Relaxed surfaces of NiCu4C4 (P-3m1)

Miller indices refer to the conventional cell with roughly a = 2.5 Å, c = 18.1 Å. A slab's termination, or an adsorbate's site, needn't be the most stable one. Unless it was free, the lattice is the bulk crystal's, which may come from another functional.

A (0001) slab with O added as an adsorbate (28 C, 28 Cu, 7 Ni and 1 O atoms, net moment 1.5 μB), relaxed in r2SCAN with the first 35 atoms held:
64
Lattice="-1.2324 6.4036 0 -6.1619 2.1345 0 0 0 29.4402" pbc="T T F"
C 0 0 5.82
C -2.465 1.423 5.82
C -3.697 2.135 5.82
C -1.232 2.135 5.82
C -6.162 3.558 5.82
C -3.697 3.558 5.82
C -1.232 3.558 5.82
C -4.93 4.269 5.82
C -2.465 4.269 5.82
C -4.93 5.692 5.82
C -2.465 5.692 5.82
C -6.162 6.404 5.82
C -3.697 6.404 5.82
C -6.162 7.827 5.82
Cu -2.465 1.423 9.353
Cu -6.162 3.558 9.353
Cu -3.697 3.558 9.353
Cu -1.232 3.558 9.353
Cu -4.93 5.692 9.353
Cu -2.465 5.692 9.353
Cu -6.162 7.827 9.353
Cu -1.232 0.712 11.431
Cu -4.93 2.846 11.431
Cu -2.465 2.846 11.431
Cu -6.162 4.981 11.431
Cu -3.697 4.981 11.431
Cu -1.232 4.981 11.431
Cu -4.93 7.115 11.431
Ni 0 0 13.47
Ni -3.697 2.135 13.47
Ni -1.232 2.135 13.47
Ni -4.93 4.269 13.47
Ni -2.465 4.269 13.47
Ni -6.162 6.404 13.47
Ni -3.697 6.404 13.47
Cu -2.464 1.425 15.51
Cu -6.163 3.56 15.508
Cu -3.697 3.56 15.507
Cu -1.232 3.561 15.512
Cu -4.93 5.694 15.508
Cu -2.465 5.694 15.512
Cu -6.162 7.829 15.508
Cu -1.23 0.716 17.591
Cu -4.928 2.852 17.58
Cu -2.465 2.852 17.581
Cu -6.161 4.984 17.582
Cu -3.698 4.985 17.584
Cu -1.23 4.988 17.592
Cu -4.929 7.122 17.579
C -2.312 3.059 20.949
C -3.552 6.643 20.949
C -1.115 0.951 21.003
C -3.516 2.347 21.006
C -1.08 2.352 20.982
C -4.764 4.535 21.024
C -2.31 4.489 20.972
C -6.003 5.213 21.006
C -3.553 5.213 20.972
C -1.099 5.167 21.023
C -6.022 6.624 21.006
C -4.784 7.35 20.982
C -6.042 2.344 21.255
C -4.751 3.089 21.256
O -5.397 2.716 22.504

A (0001) slab with O2H added as an adsorbate (28 C, 28 Cu, 1 H, 7 Ni and 2 O atoms, net moment 1 μB), relaxed in r2SCAN with the first 35 atoms held:
66
Lattice="-1.2324 6.4036 0 -6.1619 2.1345 0 0 0 29.4402" pbc="T T F"
C 0 0 5.82
C -2.465 1.423 5.82
C -3.697 2.135 5.82
C -1.232 2.135 5.82
C -6.162 3.558 5.82
C -3.697 3.558 5.82
C -1.232 3.558 5.82
C -4.93 4.269 5.82
C -2.465 4.269 5.82
C -4.93 5.692 5.82
C -2.465 5.692 5.82
C -6.162 6.404 5.82
C -3.697 6.404 5.82
C -6.162 7.827 5.82
Cu -2.465 1.423 9.353
Cu -6.162 3.558 9.353
Cu -3.697 3.558 9.353
Cu -1.232 3.558 9.353
Cu -4.93 5.692 9.353
Cu -2.465 5.692 9.353
Cu -6.162 7.827 9.353
Cu -1.232 0.712 11.431
Cu -4.93 2.846 11.431
Cu -2.465 2.846 11.431
Cu -6.162 4.981 11.431
Cu -3.697 4.981 11.431
Cu -1.232 4.981 11.431
Cu -4.93 7.115 11.431
Ni 0 0 13.47
Ni -3.697 2.135 13.47
Ni -1.232 2.135 13.47
Ni -4.93 4.269 13.47
Ni -2.465 4.269 13.47
Ni -6.162 6.404 13.47
Ni -3.697 6.404 13.47
Cu -2.465 1.423 15.508
Cu -6.162 3.558 15.509
Cu -3.697 3.558 15.509
Cu -1.233 3.558 15.509
Cu -4.93 5.692 15.509
Cu -2.465 5.692 15.509
Cu -6.162 7.827 15.509
Cu -1.233 0.712 17.584
Cu -4.93 2.847 17.585
Cu -2.465 2.846 17.584
Cu -6.163 4.981 17.584
Cu -3.698 4.981 17.584
Cu -1.233 4.981 17.584
Cu -4.93 7.116 17.584
C -0.038 0.024 21.136
C -1.271 0.735 21.14
C -3.736 2.159 21.137
C -1.271 2.159 21.14
C -4.968 2.87 21.134
C -2.504 2.87 21.14
C -4.969 4.293 21.136
C -2.504 4.293 21.14
C -6.2 5.005 21.138
C -3.736 5.004 21.14
C -1.271 5.004 21.139
C -6.201 6.428 21.14
C -3.737 6.427 21.142
C -4.969 7.14 21.14
O -5.311 2.806 24.135
H -0.958 1.026 24.153
O -6.302 3.675 24.301

A (0001) slab (28 C, 28 Cu and 7 Ni atoms, net moment 1.6 μB), relaxed in r2SCAN with the first 35 atoms held:
63
Lattice="-1.2324 6.4036 0 -6.1619 2.1345 0 0 0 29.4402" pbc="T T F"
C 0 0 5.82
C -2.465 1.423 5.82
C -3.697 2.135 5.82
C -1.232 2.135 5.82
C -6.162 3.558 5.82
C -3.697 3.558 5.82
C -1.232 3.558 5.82
C -4.93 4.269 5.82
C -2.465 4.269 5.82
C -4.93 5.692 5.82
C -2.465 5.692 5.82
C -6.162 6.404 5.82
C -3.697 6.404 5.82
C -6.162 7.827 5.82
Cu -2.465 1.423 9.353
Cu -6.162 3.558 9.353
Cu -3.697 3.558 9.353
Cu -1.232 3.558 9.353
Cu -4.93 5.692 9.353
Cu -2.465 5.692 9.353
Cu -6.162 7.827 9.353
Cu -1.232 0.712 11.431
Cu -4.93 2.846 11.431
Cu -2.465 2.846 11.431
Cu -6.162 4.981 11.431
Cu -3.697 4.981 11.431
Cu -1.232 4.981 11.431
Cu -4.93 7.115 11.431
Ni 0 0 13.47
Ni -3.697 2.135 13.47
Ni -1.232 2.135 13.47
Ni -4.93 4.269 13.47
Ni -2.465 4.269 13.47
Ni -6.162 6.404 13.47
Ni -3.697 6.404 13.47
Cu -2.465 1.423 15.51
Cu -6.162 3.558 15.51
Cu -3.697 3.558 15.51
Cu -1.233 3.558 15.51
Cu -4.93 5.692 15.51
Cu -2.465 5.692 15.51
Cu -6.162 7.827 15.51
Cu -1.233 0.712 17.586
Cu -4.93 2.847 17.586
Cu -2.465 2.846 17.586
Cu -6.163 4.981 17.586
Cu -3.698 4.981 17.586
Cu -1.233 4.981 17.586
Cu -4.93 7.116 17.586
C -0.034 0.021 21.137
C -1.266 0.732 21.139
C -3.731 2.155 21.138
C -1.266 2.155 21.14
C -4.963 2.867 21.136
C -2.498 2.867 21.139
C -4.963 4.29 21.137
C -2.498 4.29 21.14
C -6.195 5.001 21.139
C -3.731 5.001 21.139
C -1.266 5.001 21.139
C -6.196 6.424 21.14
C -3.731 6.424 21.141
C -4.963 7.136 21.14
